Relaxed structures from a DFT study of an O vacancy holding one H in amorphous InGaZnO4 (cooled at 3 K/ps)

They can include metastable forms and reference structures, such as a clean host or a free molecule. Learned potentials proposed many of the starting structures, and made any amorphous part.

A periodic cell (24 Ga, 1 H, 24 In, 95 O and 24 Zn atoms, charge +1), relaxed in r2SCAN:
168
Lattice="12.8569 0 0 0 12.8569 0 0 0 12.8569" pbc="T T T"
Ga 2.425 1.065 0.102
Ga 9.662 7.391 0.1
O 3.917 12.818 0.063
O 9.775 9.193 0.243
In 8.088 3.017 0.255
Zn 2.386 11.043 0.286
O 1.13 12.55 0.256
Zn 10.368 0.125 0.556
O 6.686 9.366 0.691
O 6.43 4.538 0.802
O 10.948 6.258 0.765
O 3.876 7.288 0.875
Zn 4.514 9.1 0.925
O 8.04 6.906 1.015
In 5.623 0.723 1.055
Ga 4.641 4.15 1.11
O 0.097 8.841 1.092
Zn 12.809 3.004 1.237
Zn 12.734 6.926 1.228
Zn 7.558 11.098 1.273
H 1.068 5.048 1.384
In 11.118 10.195 1.476
O 11.646 1.231 1.648
O 1.633 1.907 1.639
O 4.37 2.372 1.585
O 7.324 1.726 1.731
O 9.34 4.002 1.745
O 9.358 11.768 1.76
O 2.854 10.274 2.043
Ga 6.904 8.177 2.167
O 6.081 11.915 2.234
In 0.453 0.153 2.308
In 7.745 5.258 2.448
Ga 10.811 5.307 2.416
Zn 10.377 2.456 2.46
O 3.748 4.949 2.51
Ga 1.883 5.34 2.683
O 12.834 11.051 2.717
O 5.132 8.92 2.806
In 1.299 9.142 2.77
O 11.822 3.757 2.864
O 12.303 6.373 3.103
In 4.247 6.979 3.099
In 3.024 2.184 3.25
O 6.354 6.64 3.168
O 2.115 7.14 3.224
O 8.134 9.026 3.224
In 4.513 11.011 3.196
O 10.849 9.426 3.396
Ga 7.394 2.212 3.469
O 9.475 6.049 3.549
Zn 9.443 12.605 3.478
O 3.519 0.038 3.567
O 9.18 1.726 3.817
Zn 9.752 7.973 3.807
O 7.017 3.943 3.924
O 1.736 3.998 3.985
O 0.966 0.973 4.292
O 6.406 1.239 4.651
Zn 12.771 3.789 4.693
Ga 7.704 10.001 4.674
In 11.913 10.605 4.693
O 11.048 12.559 4.673
O 0.546 8.884 4.781
O 5.927 10.694 4.885
O 8.438 11.692 4.874
Zn 6.141 5.348 5.028
O 3.804 2.642 5.131
O 4.275 6.019 5.11
In 12.615 6.949 5.08
In 2.493 12.59 5.315
Ga 12.393 0.681 5.448
Zn 3.051 4.443 5.401
O 3.249 10.441 5.376
Zn 9.72 2.502 5.469
Zn 9.495 5.871 5.576
O 10.643 7.465 5.648
O 0.785 11.417 5.649
O 11.766 2.447 5.701
Ga 5.462 2.329 5.818
In 6.673 12.388 5.947
O 0.16 5.212 6.123
Ga 1.635 9.723 6.079
O 7.541 6.222 6.207
O 8.193 9.033 6.15
O 5.286 8.28 6.318
Ga 4.794 10.01 6.28
O 9.483 4.139 6.378
Zn 9.745 12.1 6.466
O 5.883 3.948 6.606
O 11.034 10.626 6.727
Ga 3.978 6.858 6.779
O 2.507 8.034 6.8
Zn 10.066 8.903 6.934
O 9.586 1.226 7.033
Ga 6.967 7.824 6.957
O 2.88 0.318 7.224
O 5.917 1.106 7.159
O 12.372 0.296 7.317
O 2.982 5.061 7.285
In 7.779 4.507 7.54
O 5.386 11.185 7.528
O 8.063 11.902 7.545
O 0.677 9.756 7.717
In 11.311 2.215 7.825
Zn 1.332 0.948 8.133
Zn 4.566 4.061 8.091
In 1.04 4.949 8.088
O 5.201 6.426 8.137
Ga 12.373 11.26 8.067
In 7.908 1.015 8.367
O 0.447 2.744 8.444
Ga 1.67 8.333 8.452
In 4.492 0.428 8.605
O 10.237 8.269 8.734
O 7.317 8.414 8.675
O 0.618 6.918 8.774
O 7.546 2.958 8.859
In 7.013 10.675 8.941
O 3.837 2.438 8.973
O 8.7 5.675 8.982
O 2.906 9.405 9.272
O 1.027 12.181 9.268
Ga 8.744 7.438 9.389
Zn 11.727 7.354 9.551
O 6.361 12.807 9.628
O 10.625 2.944 9.679
O 11.479 11.17 9.676
Ga 2.307 11.021 9.874
Ga 5.104 6.371 9.956
O 5.162 4.514 10.074
O 8.875 0.524 10.219
O 1.465 4.543 10.223
O 3.745 12.107 10.208
Zn 9.822 4.701 10.285
O 11.563 5.58 10.369
Zn 6.785 3.496 10.511
O 5.704 10.033 10.515
In 0.28 2.697 10.631
O 8.398 10.325 10.551
In 3.36 3.499 10.71
O 3.502 7.038 10.682
Zn 4.11 8.892 10.718
Ga 10.227 1.569 10.859
O 11.987 1.037 10.969
In 10.364 9.955 10.991
O 11.774 8.447 11.141
Ga 7.285 0.439 11.167
O 6.172 7.109 11.24
In 12.748 12.003 11.231
O 8.841 7.47 11.26
O 2.128 1.975 11.423
Ga 0.168 5.394 11.436
O 1.353 10.429 11.425
O 8.284 4.408 11.527
In 7.226 8.942 11.591
Ga 4.92 11.531 11.559
O 6.594 2.022 11.84
Zn 0.542 8.751 12.004
Zn 7.193 5.88 12.287
O 3.914 10.114 12.298
O 12.679 3.816 12.369
Ga 3.049 6.42 12.384
O 1.129 6.715 12.354
O 6.548 12.133 12.397
O 3.557 4.619 12.5
O 11.22 11.418 12.547
O 9.601 1.671 12.569

A periodic cell (24 Ga, 1 H, 24 In, 95 O and 24 Zn atoms, charge +1), relaxed in HSE06:
168
Lattice="12.8569 0 0 0 12.8569 0 0 0 12.8569" pbc="T T T"
Ga 2.419 1.072 0.113
Ga 9.657 7.39 0.098
O 3.912 12.836 0.063
O 9.818 9.184 0.243
In 8.087 3.014 0.256
Zn 2.396 11.066 0.298
O 1.125 12.568 0.267
Zn 10.368 0.131 0.566
O 6.702 9.363 0.674
O 6.424 4.536 0.803
O 10.943 6.266 0.769
O 3.884 7.293 0.868
Zn 4.515 9.103 0.918
In 5.618 0.731 1.048
O 8.039 6.909 1.004
Ga 4.639 4.147 1.115
O 0.103 8.84 1.106
Zn 12.815 3.008 1.248
Zn 12.733 6.925 1.232
Zn 7.548 11.109 1.268
H 1.074 5.056 1.39
In 11.124 10.201 1.483
O 4.369 2.373 1.599
O 11.646 1.237 1.663
O 7.305 1.738 1.732
O 1.64 1.898 1.659
O 9.325 4.008 1.74
O 9.354 11.775 1.764
O 2.85 10.285 2.059
Ga 6.905 8.186 2.156
O 6.057 11.92 2.213
In 0.442 0.155 2.308
In 7.736 5.265 2.436
Ga 10.804 5.317 2.412
Zn 10.372 2.473 2.464
O 3.753 4.965 2.503
Ga 1.896 5.343 2.694
O 12.832 11.057 2.712
O 5.133 8.93 2.795
In 1.306 9.142 2.77
O 11.812 3.771 2.864
O 12.3 6.373 3.107
O 6.352 6.652 3.14
In 4.256 6.986 3.082
O 2.132 7.15 3.201
O 8.123 9.038 3.219
In 4.515 11.016 3.195
In 3.034 2.155 3.257
O 10.846 9.449 3.4
Ga 7.397 2.221 3.469
O 9.465 6.063 3.526
Zn 9.436 12.608 3.49
O 3.53 0.028 3.61
O 9.18 1.735 3.817
Zn 9.746 7.992 3.802
O 7.01 3.953 3.903
O 1.739 3.997 3.982
O 0.962 0.941 4.295
O 6.442 1.248 4.675
Zn 12.77 3.8 4.699
Ga 7.696 10.012 4.665
In 11.923 10.609 4.689
O 11.049 12.551 4.682
O 0.551 8.867 4.771
O 5.921 10.7 4.882
O 8.424 11.698 4.884
Zn 6.137 5.337 5.032
O 3.83 2.648 5.106
O 4.279 6.033 5.104
In 12.593 6.949 5.072
In 2.484 12.565 5.331
Ga 12.387 0.681 5.448
Zn 3.069 4.44 5.385
O 3.247 10.433 5.403
Zn 9.73 2.484 5.49
Zn 9.466 5.872 5.547
O 10.634 7.458 5.627
O 0.791 11.39 5.64
O 11.776 2.442 5.721
Ga 5.469 2.322 5.823
In 6.667 12.382 5.963
O 0.147 5.23 6.125
O 8.199 9.035 6.125
Ga 1.633 9.702 6.078
O 7.529 6.225 6.214
O 9.444 4.142 6.342
O 5.29 8.277 6.345
Ga 4.799 10.004 6.28
Zn 9.741 12.087 6.47
O 5.888 3.94 6.607
O 11.04 10.619 6.723
Ga 3.977 6.856 6.776
O 2.514 8.036 6.815
Ga 6.985 7.84 6.938
Zn 10.075 8.892 6.924
O 9.603 1.219 7.055
O 2.888 0.33 7.22
O 5.904 1.091 7.157
O 12.383 0.279 7.311
O 2.963 5.045 7.265
In 7.784 4.502 7.535
O 5.412 11.165 7.522
O 8.059 11.91 7.554
O 0.67 9.745 7.711
In 11.332 2.175 7.844
Zn 1.332 0.929 8.135
Zn 4.566 4.088 8.095
In 1.043 4.95 8.078
Ga 12.368 11.242 8.072
O 5.151 6.388 8.151
In 7.914 1.012 8.371
O 0.443 2.732 8.462
Ga 1.659 8.33 8.452
In 4.489 0.453 8.613
O 10.232 8.213 8.701
O 7.324 8.414 8.657
O 7.529 2.948 8.836
O 0.626 6.905 8.772
In 7.013 10.676 8.943
O 3.85 2.45 8.987
O 8.671 5.662 8.992
O 2.868 9.401 9.304
O 1.022 12.169 9.275
Ga 8.736 7.427 9.384
Zn 11.727 7.342 9.55
O 6.357 12.813 9.622
O 10.605 2.928 9.661
O 11.473 11.173 9.679
Ga 2.302 11.026 9.897
Ga 5.1 6.361 9.968
O 5.16 4.511 10.099
O 8.866 0.535 10.225
O 1.466 4.532 10.212
O 3.754 12.102 10.195
Zn 9.823 4.694 10.277
O 11.562 5.58 10.393
Zn 6.797 3.494 10.502
O 5.711 10.032 10.514
O 8.404 10.304 10.54
In 0.302 2.684 10.64
In 3.361 3.507 10.714
O 3.519 7.04 10.707
Zn 4.106 8.9 10.718
Ga 10.227 1.572 10.86
O 11.989 1.04 10.953
In 10.365 9.961 11.005
O 11.796 8.489 11.097
Ga 7.274 0.45 11.159
O 6.199 7.105 11.215
In 12.736 12.004 11.23
O 8.855 7.49 11.253
O 2.142 1.988 11.436
Ga 0.179 5.381 11.432
O 8.284 4.399 11.534
O 1.349 10.456 11.45
Ga 4.925 11.532 11.549
In 7.226 8.936 11.578
O 6.603 2.027 11.841
Zn 0.531 8.763 12.017
Zn 7.19 5.872 12.289
O 3.919 10.129 12.297
O 12.704 3.802 12.364
Ga 3.046 6.416 12.395
O 1.13 6.705 12.351
O 6.536 12.148 12.385
O 3.558 4.617 12.504
O 9.604 1.676 12.568
O 11.222 11.422 12.553

A periodic cell (24 Ga, 24 In, 96 O and 24 Zn atoms), relaxed in r2SCAN:
168
Lattice="12.8569 0 0 0 12.8569 0 0 0 12.8569" pbc="T T T"
Ga 2.356 1.106 0.145
Ga 9.663 7.37 0.108
O 3.815 12.812 0.109
O 9.771 9.166 0.244
In 8.065 2.998 0.26
Zn 2.376 11.105 0.325
O 1.054 12.595 0.293
Zn 10.19 0.015 0.529
O 6.649 9.337 0.673
O 6.419 4.521 0.812
O 10.94 6.256 0.792
O 3.794 7.277 0.895
Zn 4.45 9.078 0.935
O 8.028 6.889 1.008
In 5.54 0.712 1.079
Ga 4.62 4.161 1.124
O 0.066 8.76 1.109
Zn 0.286 3.53 1.202
Zn 12.799 6.819 1.226
O 1.142 5.269 1.268
Zn 7.48 11.058 1.303
In 11.097 10.165 1.492
O 1.515 1.971 1.649
O 4.277 2.377 1.568
O 7.258 1.713 1.718
O 9.322 3.992 1.738
O 9.249 11.655 1.757
O 11.241 0.785 2.019
O 2.831 10.249 2.047
Ga 6.908 8.168 2.153
O 5.998 11.892 2.217
In 0.325 0.192 2.297
Zn 10.424 2.466 2.352
Ga 10.818 5.325 2.446
In 7.74 5.244 2.452
O 3.828 4.961 2.581
O 12.833 11.029 2.723
O 11.842 3.752 2.805
Ga 1.992 5.42 2.822
O 5.139 8.928 2.799
In 1.26 9.122 2.777
In 4.283 7.014 3.14
O 12.235 6.404 3.207
O 6.37 6.644 3.176
O 8.134 9.003 3.217
In 4.464 10.993 3.219
In 2.952 2.179 3.261
O 2.17 7.203 3.374
O 10.816 9.444 3.432
Zn 9.586 12.66 3.394
Ga 7.407 2.202 3.456
O 3.501 0.053 3.557
O 9.447 6.034 3.564
O 9.18 1.763 3.8
Zn 9.761 7.955 3.814
O 6.997 3.929 3.923
O 1.748 4.002 4.018
O 0.951 0.982 4.28
O 6.387 1.233 4.618
Ga 7.734 10.022 4.645
Zn 12.748 3.817 4.664
In 11.92 10.606 4.709
O 0.525 8.89 4.819
O 8.462 11.718 4.811
O 11.041 12.547 4.765
O 5.941 10.709 4.873
Zn 6.139 5.334 5.026
O 3.783 2.611 5.144
O 4.282 6.008 5.136
In 12.584 6.965 5.155
In 2.485 12.602 5.306
Zn 9.715 2.512 5.447
Zn 3.078 4.42 5.441
O 3.261 10.449 5.351
Ga 12.394 0.702 5.461
Zn 9.476 5.869 5.588
O 11.764 2.466 5.696
O 10.604 7.467 5.685
O 0.798 11.424 5.654
Ga 5.457 2.31 5.797
In 6.713 12.399 5.906
O 0.158 5.2 6.137
O 8.163 9.048 6.142
Ga 1.645 9.734 6.084
O 7.528 6.215 6.211
O 5.287 8.286 6.263
Ga 4.81 10.021 6.26
O 9.481 4.136 6.39
Zn 9.752 12.108 6.423
O 5.865 3.928 6.602
O 11.034 10.618 6.742
Ga 3.991 6.871 6.788
O 2.538 8.069 6.825
Zn 10.019 8.929 6.934
O 9.579 1.238 7.028
Ga 6.942 7.82 6.958
O 5.919 1.085 7.135
O 2.869 0.306 7.222
O 12.375 0.307 7.327
O 3.004 5.064 7.314
In 7.764 4.496 7.536
O 5.375 11.175 7.535
O 8.072 11.892 7.526
O 0.689 9.78 7.727
In 11.295 2.228 7.821
Zn 1.326 0.941 8.143
Zn 4.555 3.992 8.087
In 1.039 4.949 8.084
O 5.247 6.504 8.126
Ga 12.358 11.265 8.075
In 7.92 0.997 8.368
O 0.434 2.742 8.435
Ga 1.667 8.348 8.464
In 4.495 0.388 8.579
O 0.597 6.934 8.701
O 10.206 8.281 8.724
O 7.323 8.431 8.666
O 7.519 2.938 8.838
In 7.008 10.664 8.931
O 3.823 2.392 8.986
O 8.654 5.665 8.993
O 2.866 9.408 9.339
O 1.015 12.192 9.292
Ga 8.733 7.428 9.386
Zn 11.726 7.397 9.51
O 6.363 12.791 9.605
O 10.582 2.941 9.669
O 11.449 11.193 9.673
Ga 5.119 6.362 9.943
Ga 2.284 11.033 9.923
O 5.165 4.501 10.012
O 1.487 4.537 10.185
O 3.743 12.109 10.216
O 8.85 0.545 10.257
Zn 9.825 4.712 10.277
O 11.554 5.602 10.264
Zn 6.795 3.505 10.496
O 5.69 10.009 10.514
In 0.272 2.701 10.612
O 8.372 10.345 10.565
In 3.367 3.496 10.709
O 3.546 7.011 10.695
Zn 4.093 8.862 10.749
Ga 10.216 1.589 10.884
O 11.97 1.044 10.952
In 10.338 9.951 10.986
O 11.78 8.497 11.085
Ga 7.235 0.445 11.161
O 6.221 7.076 11.212
In 12.705 12.011 11.246
O 8.867 7.48 11.252
Ga 0.158 5.435 11.351
O 2.105 2.01 11.455
O 8.289 4.392 11.528
O 1.33 10.48 11.481
Ga 4.905 11.494 11.549
In 7.225 8.923 11.585
O 6.572 2.039 11.82
Zn 0.531 8.764 12.005
O 1.142 6.84 12.054
O 12.559 3.859 12.244
Zn 7.187 5.852 12.299
O 3.886 10.113 12.306
Ga 2.962 6.396 12.397
O 6.476 12.157 12.394
O 3.606 4.625 12.475
O 11.178 11.389 12.543
O 9.63 1.681 12.613

A periodic cell (24 Ga, 1 H, 24 In, 95 O and 24 Zn atoms, charge -1), relaxed in r2SCAN:
168
Lattice="12.8569 0 0 0 12.8569 0 0 0 12.8569" pbc="T T T"
O 3.867 12.721 0.035
Ga 9.82 7.23 0.116
O 9.961 9.066 0.124
Ga 2.536 1.258 0.239
In 8.009 2.955 0.192
Zn 2.429 11.177 0.364
O 1.189 12.735 0.4
Zn 10.356 0.111 0.62
O 6.474 4.503 0.712
O 6.76 9.33 0.698
Zn 0.046 6.923 0.82
O 4.077 7.109 0.804
Ga 4.692 4.121 0.951
O 8.139 6.851 0.994
Zn 4.381 9.01 0.963
In 5.525 0.598 1.115
O 0.115 8.888 1.092
O 4.155 2.274 1.195
Zn 12.65 3.013 1.265
Zn 7.554 11.058 1.287
O 11.127 6.711 1.518
In 11.163 10.13 1.454
O 9.251 3.902 1.627
H 0.893 5.427 1.587
O 11.585 1.256 1.739
O 7.16 1.717 1.708
O 1.521 2.141 1.693
O 9.341 11.716 1.773
O 2.838 10.209 2.03
Ga 6.871 8.143 2.166
O 6.055 11.814 2.254
In 0.48 0.236 2.378
In 7.842 5.229 2.399
Zn 10.322 2.555 2.473
O 3.914 4.635 2.533
O 5.107 8.831 2.785
In 1.217 9.195 2.824
O 12.813 11.095 2.75
Ga 11.077 5.533 2.906
O 11.788 3.824 2.988
In 4.222 6.774 2.953
In 3.004 2.709 3.065
Ga 1.247 5.748 3.122
O 6.359 6.548 3.086
O 2.197 7.313 3.222
In 4.452 10.947 3.219
O 8.104 8.938 3.275
O 3.473 0.021 3.381
Ga 7.387 2.206 3.431
O 10.825 9.437 3.414
Zn 9.459 12.581 3.476
O 9.479 6.027 3.705
O 9.153 1.702 3.812
O 7.058 3.937 3.903
O 12.498 6.252 3.926
Zn 9.769 7.975 3.868
O 1.683 4.218 4.093
O 0.913 1.13 4.302
O 6.351 1.215 4.57
Ga 7.668 9.947 4.7
In 11.882 10.597 4.723
O 11.017 12.546 4.72
Zn 12.757 3.782 4.878
Zn 6.127 5.382 4.892
O 0.507 8.922 4.939
O 5.914 10.697 4.886
O 8.431 11.643 4.851
O 3.688 2.579 5.06
O 4.25 6.024 5.061
In 2.551 12.85 5.191
O 3.257 10.555 5.338
Ga 12.432 0.6 5.483
Zn 9.719 2.479 5.481
Zn 3.079 4.459 5.462
O 0.79 11.602 5.506
Ga 5.38 2.275 5.727
O 11.741 2.381 5.75
Zn 9.449 5.914 5.713
O 10.585 7.508 5.826
In 12.63 7.058 5.899
In 6.693 12.387 5.902
Ga 1.635 9.952 6.043
O 7.46 6.225 6.143
O 5.26 8.31 6.209
O 8.116 9.013 6.204
Ga 4.761 10.033 6.268
O 9.402 4.12 6.372
O 0.077 5.053 6.405
Zn 9.74 12.095 6.448
O 5.739 3.913 6.502
Ga 3.983 6.902 6.733
O 2.565 8.149 6.827
O 11.027 10.631 6.786
O 9.574 1.188 7.013
Ga 6.846 7.765 7.021
Zn 9.941 8.977 7.038
O 5.871 1.075 7.078
O 2.842 0.3 7.186
O 3.024 5.127 7.311
O 12.383 0.277 7.361
In 7.616 4.474 7.408
O 8.045 11.878 7.518
O 5.349 11.16 7.559
O 0.746 9.969 7.701
In 11.342 2.148 7.854
Zn 4.483 3.914 8.034
O 5.332 6.575 8.039
Ga 12.35 11.35 8.147
Zn 1.402 1.017 8.242
In 1.064 4.912 8.212
O 0.394 7.072 8.233
In 7.941 0.994 8.368
Ga 1.603 8.44 8.402
In 4.506 0.305 8.536
O 0.414 2.707 8.563
O 7.457 2.937 8.746
O 7.308 8.46 8.68
O 8.501 5.717 8.832
O 10.223 8.254 8.801
O 3.804 2.307 8.941
In 7.038 10.663 8.959
Ga 8.699 7.437 9.399
O 1.039 12.287 9.37
O 2.722 9.386 9.462
O 10.368 2.805 9.556
Zn 11.738 7.223 9.553
O 6.386 12.782 9.585
O 11.469 11.313 9.749
O 5.158 4.486 9.882
Zn 9.594 4.548 9.903
Ga 5.18 6.35 9.86
Ga 2.266 11.08 9.976
O 1.66 4.547 10.136
O 11.469 5.331 10.065
O 8.872 0.454 10.214
O 3.793 12.055 10.192
Zn 6.737 3.454 10.431
O 5.728 10.005 10.536
O 3.588 7.01 10.558
O 8.451 10.298 10.559
In 3.388 3.45 10.653
Zn 4.137 8.857 10.703
In 0.283 3.036 10.757
Ga 10.217 1.518 10.873
O 12.036 8.536 10.907
O 12.028 1.252 11.037
In 10.454 9.904 10.957
Ga 7.276 0.396 11.158
O 6.222 7.055 11.178
O 8.824 7.434 11.245
In 12.761 12.203 11.332
O 8.267 4.329 11.399
O 2.075 2.098 11.545
In 7.272 8.906 11.603
O 1.348 10.644 11.563
Ga 4.908 11.465 11.591
O 6.558 1.998 11.739
Ga 11.281 5.403 11.925
Zn 0.729 8.846 11.951
Zn 7.318 5.872 12.215
Ga 3.082 6.415 12.271
O 1.356 7.018 12.311
O 3.9 10.037 12.309
O 3.628 4.628 12.384
O 6.53 12.115 12.406
O 12.265 3.916 12.471
O 9.508 1.564 12.558
O 11.252 11.455 12.586

A periodic cell (24 Ga, 1 H, 24 In, 95 O and 24 Zn atoms, charge -1), relaxed in HSE06:
168
Lattice="12.8569 0 0 0 12.8569 0 0 0 12.8569" pbc="T T T"
O 3.865 12.746 0.039
Ga 9.836 7.232 0.116
O 10.004 9.063 0.123
In 8.004 2.952 0.185
Ga 2.533 1.271 0.257
Zn 2.436 11.202 0.376
O 1.192 12.755 0.426
Zn 10.357 0.12 0.624
O 6.476 4.507 0.701
O 6.798 9.328 0.685
Zn 0.069 6.939 0.837
O 4.071 7.12 0.803
Ga 4.699 4.13 0.939
O 8.157 6.851 0.986
Zn 4.347 9.017 0.965
In 5.517 0.598 1.125
O 0.128 8.9 1.106
O 4.159 2.286 1.215
Zn 12.66 3.022 1.271
Zn 7.559 11.066 1.28
O 11.144 6.708 1.517
In 11.181 10.135 1.455
O 9.223 3.89 1.625
H 0.9 5.425 1.603
O 11.59 1.269 1.743
O 7.14 1.726 1.702
O 1.532 2.15 1.718
O 9.345 11.729 1.776
O 2.847 10.21 2.035
Ga 6.876 8.155 2.157
O 6.05 11.809 2.236
In 0.463 0.242 2.38
In 7.839 5.237 2.38
Zn 10.32 2.568 2.476
O 3.907 4.667 2.506
O 5.114 8.841 2.772
In 1.227 9.211 2.829
O 12.824 11.097 2.758
Ga 11.085 5.547 2.907
In 4.227 6.789 2.942
O 11.782 3.838 2.99
In 3.008 2.772 3.051
Ga 1.253 5.766 3.139
O 6.357 6.559 3.058
O 2.204 7.326 3.207
In 4.472 10.936 3.223
O 8.092 8.943 3.286
Ga 7.396 2.222 3.419
O 10.827 9.456 3.408
O 3.522 12.818 3.449
Zn 9.449 12.579 3.489
O 9.48 6.036 3.683
O 9.155 1.711 3.809
O 7.048 3.951 3.872
O 12.503 6.245 3.942
Zn 9.768 7.99 3.854
O 1.685 4.236 4.1
O 0.909 1.075 4.307
O 6.396 1.232 4.584
Ga 7.657 9.947 4.711
In 11.889 10.59 4.723
O 11.016 12.53 4.726
Zn 12.749 3.796 4.885
Zn 6.129 5.388 4.882
O 0.504 8.899 4.94
O 5.91 10.703 4.9
O 8.416 11.641 4.861
O 3.721 2.616 5.01
O 4.255 6.044 5.056
In 2.532 12.788 5.2
O 3.244 10.527 5.376
Ga 12.42 0.591 5.485
Zn 9.724 2.462 5.498
Zn 3.103 4.468 5.457
O 0.782 11.561 5.525
Ga 5.384 2.273 5.712
Zn 9.419 5.916 5.683
O 11.75 2.372 5.764
O 10.581 7.498 5.81
In 12.607 7.048 5.907
In 6.687 12.392 5.904
O 7.446 6.225 6.148
Ga 1.627 9.911 6.058
O 5.257 8.317 6.225
O 8.111 9.005 6.2
O 9.37 4.122 6.339
Ga 4.76 10.036 6.283
O 0.074 5.058 6.417
O 5.743 3.904 6.501
Zn 9.73 12.08 6.451
Ga 3.986 6.904 6.737
O 11.022 10.619 6.783
O 2.565 8.14 6.854
O 9.585 1.175 7.028
Ga 6.84 7.766 7.025
Zn 9.938 8.959 7.033
O 5.843 1.061 7.059
O 2.845 0.327 7.171
O 3.025 5.117 7.307
O 12.383 0.256 7.359
In 7.615 4.468 7.397
O 8.029 11.886 7.52
O 5.351 11.152 7.573
O 0.73 9.944 7.707
In 11.355 2.116 7.865
Zn 4.491 3.907 8.038
O 5.32 6.583 8.045
Ga 12.34 11.326 8.145
Zn 1.391 0.993 8.239
In 1.074 4.907 8.203
O 0.395 7.055 8.239
In 7.949 0.988 8.372
Ga 1.589 8.43 8.415
In 4.502 0.309 8.531
O 0.407 2.691 8.572
O 7.448 2.924 8.719
O 7.312 8.466 8.673
O 8.467 5.705 8.835
O 10.212 8.206 8.777
O 3.823 2.303 8.964
In 7.035 10.667 8.963
Ga 8.686 7.426 9.398
O 1.032 12.269 9.373
O 10.356 2.784 9.534
O 2.678 9.377 9.499
Zn 11.731 7.213 9.556
O 6.383 12.789 9.574
O 11.462 11.303 9.749
O 5.155 4.488 9.884
Zn 9.59 4.537 9.88
Ga 5.186 6.346 9.862
Ga 2.26 11.081 10.001
O 1.658 4.525 10.115
O 11.447 5.323 10.076
O 8.859 0.464 10.218
O 3.795 12.047 10.182
Zn 6.751 3.461 10.411
O 5.736 10.008 10.539
O 8.457 10.282 10.549
O 3.612 7.017 10.574
In 3.387 3.456 10.652
Zn 4.135 8.872 10.698
In 0.296 3.021 10.76
Ga 10.212 1.522 10.869
O 12.04 8.559 10.879
O 12.024 1.245 11.023
In 10.451 9.9 10.965
Ga 7.258 0.412 11.147
O 6.251 7.051 11.156
O 8.836 7.453 11.24
In 12.741 12.196 11.319
O 8.277 4.32 11.396
O 2.082 2.121 11.567
In 7.274 8.901 11.591
O 1.34 10.669 11.586
Ga 4.909 11.472 11.585
O 6.566 2.014 11.727
Ga 11.276 5.384 11.93
Zn 0.715 8.854 11.95
Zn 7.343 5.874 12.207
Ga 3.084 6.42 12.272
O 1.365 7.028 12.312
O 3.903 10.056 12.306
O 3.635 4.635 12.374
O 6.514 12.137 12.393
O 12.28 3.906 12.46
O 9.512 1.573 12.552
O 11.26 11.461 12.594
